Relaxed point defects in TiV2O7 (Pa-3)

Each is one defect in a periodic cell, named by the atoms that it adds and removes. Nearby atoms may have rearranged, and its site needn't be the most stable one. Unless it was free, the lattice is the bulk crystal's, which may come from another functional.

Ga in place of one Ti atom (GaO56Ti7V16, charge -1), relaxed in r2SCAN:
80
Lattice="8.567 8.567 0 8.567 0 -8.567 0 8.567 -8.567" pbc="T T T"
O 9.456 8.02 -15.487
O 11.979 12.299 -15.491
V 9.597 7.542 -13.897
V 11.827 11.825 -13.876
O 9.117 5.915 -13.728
O 12.296 10.208 -13.72
O 11.215 7.698 -13.391
O 10.212 11.979 -13.404
O 8.567 8.565 -12.861
O 12.851 12.847 -12.853
O 5.933 9.433 -12.303
O 15.49 13.723 -12.305
O 8.016 11.205 -11.986
O 13.399 15.488 -11.985
V 7.554 9.583 -11.84
V 13.872 13.871 -11.833
O 9.436 4.841 -11.21
O 3.424 9.123 -11.222
O 11.986 9.12 -11.204
O 9.431 13.397 -11.219
O 7.706 9.113 -10.217
O 13.723 13.399 -10.216
V 9.587 5.302 -9.588
V 3.239 9.593 -9.594
V 11.836 9.585 -9.583
V 9.589 13.889 -9.594
O 9.116 6.924 -9.431
O 3.727 11.218 -9.429
O 12.299 11.206 -9.432
O 9.117 15.478 -9.446
O 11.208 5.158 -9.123
O 1.647 9.441 -9.132
O 10.212 9.433 -9.119
O 11.219 13.72 -9.122
Ti 4.283 4.287 -8.57
O 8.57 4.283 -8.573
Ga -0.001 8.566 -8.565
O 4.275 8.569 -8.568
Ti 8.566 8.568 -8.571
O 12.853 8.568 -8.565
O 8.566 12.851 -8.567
O 5.918 3.422 -8.014
O 6.92 7.707 -8.021
O 15.484 7.685 -8.02
O 5.926 11.98 -8.014
O 8.012 1.652 -7.698
O 4.836 5.931 -7.704
O 13.399 5.918 -7.705
O 8.016 10.211 -7.709
V 5.297 7.553 -7.553
V 7.548 11.834 -7.552
V 7.547 3.244 -7.547
V 13.894 7.541 -7.547
O 3.411 3.738 -6.923
O 9.429 8.018 -6.927
O 7.709 3.734 -5.923
O 5.148 8.016 -5.931
O 13.724 8.014 -5.919
O 7.7 12.294 -5.93
V 3.263 3.264 -5.306
V 9.586 7.549 -5.305
O 3.738 1.646 -5.159
O 9.123 5.928 -5.156
O 1.646 3.411 -4.834
O 11.208 7.702 -4.844
Ti 4.286 0.001 -4.287
O 4.285 4.285 -4.285
Ti 8.569 4.284 -4.286
Ti 4.286 8.567 -4.283
O 8.572 8.569 -4.287
Ti 8.568 12.85 -4.286
O 6.925 5.153 -3.734
O 5.92 9.43 -3.74
O 4.841 6.923 -3.415
O 8.017 11.219 -3.415
V 5.309 5.306 -3.262
V 7.545 9.589 -3.247
O 7.692 9.113 -1.659
O 5.156 4.833 -1.646
Ti 4.282 4.284 -0.002

Ga in place of one Ti atom (GaO56Ti7V16, charge +1), loosely relaxed in r2SCAN:
80
Lattice="8.567 8.567 0 8.567 0 -8.567 0 8.567 -8.567" pbc="T T T"
Ti 12.872 12.869 -17.09
O 12.039 12.421 -15.376
V 9.618 7.366 -14.14
V 11.876 11.903 -13.774
O 12.08 10.212 -13.704
O 8.592 8.501 -13.274
O 10.35 12.332 -13.146
Ti 12.8 8.596 -12.903
Ti 4.298 8.57 -12.838
O 13.112 12.71 -12.805
Ti 8.565 12.937 -12.739
O 6.058 9.32 -12.394
O 7.045 5.271 -12.238
O 8.137 11.151 -12.167
V 7.697 9.502 -12.049
O 13.33 15.435 -12.014
V 13.975 13.876 -11.794
O 16.491 11.269 -11.749
O 9.6 4.831 -11.297
O 11.893 9.059 -11.246
O 3.568 9.225 -11.192
O 9.094 13.65 -10.877
O 7.962 9.031 -10.451
O 13.809 13.385 -10.174
V 9.644 5.28 -9.646
V 11.834 9.545 -9.615
V 3.15 9.616 -9.596
O 9.095 6.868 -9.475
O 12.373 11.157 -9.453
O 3.627 11.212 -9.262
V 9.601 13.838 -9.292
O 11.227 13.596 -9.18
O 11.21 5.192 -9.036
O 10.253 9.388 -9.035
O 8.579 4.222 -8.714
O 12.919 8.522 -8.668
Ga 16.956 8.847 -8.71
Ti 8.545 8.504 -8.632
O 9.2 15.525 -8.572
Ti 4.423 4.18 -8.545
O 4.046 8.51 -8.541
O 8.74 12.728 -8.268
O 6.785 7.786 -8.222
O 5.969 11.978 -8.051
O 6.01 3.38 -7.908
O 13.592 5.929 -7.791
O 15.558 7.93 -7.798
O 4.794 5.909 -7.733
O 7.973 10.125 -7.729
V 5.209 7.553 -7.617
V 13.923 7.582 -7.558
O 8.237 1.727 -7.527
V 7.678 3.32 -7.5
O 1.325 7.575 -7.426
V 7.523 11.723 -7.429
O 3.413 3.7 -6.957
O 9.293 7.873 -6.964
O 7.943 3.97 -5.965
O 13.544 7.968 -5.955
O 5.097 8.057 -5.997
O 7.573 12.114 -5.78
V 3.212 3.253 -5.332
O 0.557 5.812 -5.294
V 9.506 7.676 -5.286
O 3.849 1.714 -5.107
O 2.599 7.592 -4.999
O 10.124 11.84 -4.893
O 9.05 6.118 -4.831
O 11.108 7.924 -4.815
O 8.458 8.82 -4.419
O 4.096 4.394 -4.314
Ti 8.569 12.736 -4.204
O 5.804 9.571 -3.852
O 6.8 5.011 -3.754
O 4.848 6.977 -3.477
V 5.198 5.318 -3.293
V 7.406 9.645 -3.286
O 7.467 8.919 -1.76
O 5.012 4.823 -1.688
O 1.48 0.866 -0.837
